Relaxed crystal structures

AgI (Fm-3m), no spin, relaxed in r2SCAN+rVV10:
{"group": "Fm-3m", "cell": {"a": 6.07}, "sites": [["Ag", "4a", 0, 0, 0], ["I", "4b", 0.5, 0.5, 0.5]]}

Rb3AgI4 (P-421c), relaxed in r2SCAN+rVV10:
{"group": "P-42_1c", "cell": {"a": 8.604, "c": 8.629}, "sites": [["Rb", "4d", 0, 0.5, 0.4748], ["Rb", "2a", 0, 0, 0], ["Ag", "2b", 0, 0, 0.5], ["I", "8e", 0.2956, 0.314, 0.1936]]}

K3AgI4 (P-421c), relaxed in r2SCAN+rVV10:
{"group": "P-42_1c", "cell": {"a": 8.36, "c": 8.41}, "sites": [["K", "4d", 0, 0.5, 0.4662], ["K", "2a", 0, 0, 0], ["Ag", "2b", 0, 0, 0.5], ["I", "8e", 0.2872, 0.3132, 0.1959]]}

Cs3AgI4 (P-421c), relaxed in r2SCAN+rVV10:
{"group": "P-42_1c", "cell": {"a": 8.946, "c": 8.984}, "sites": [["Cs", "4d", 0, 0.5, 0.4667], ["Cs", "2a", 0, 0, 0], ["Ag", "2b", 0, 0, 0.5], ["I", "8e", 0.3, 0.3232, 0.1864]]}

Li3AgI4 (Pmn21), relaxed in r2SCAN+rVV10:
{"group": "Pmn2_1", "cell": {"a": 9.04, "b": 7.827, "c": 7.374}, "sites": [["Ag", "2a", 0, 0.8336, 0], ["Li", "4b", 0.2498, 0.3335, -0.0031], ["Li", "2a", 0.5, 0.8321, -0.0026], ["I", "4b", 0.2556, 0.6631, 0.8694], ["I", "2a", 0, 0.1748, 0.8697], ["I", "2a", 0.5, 0.1652, 0.8845]]}
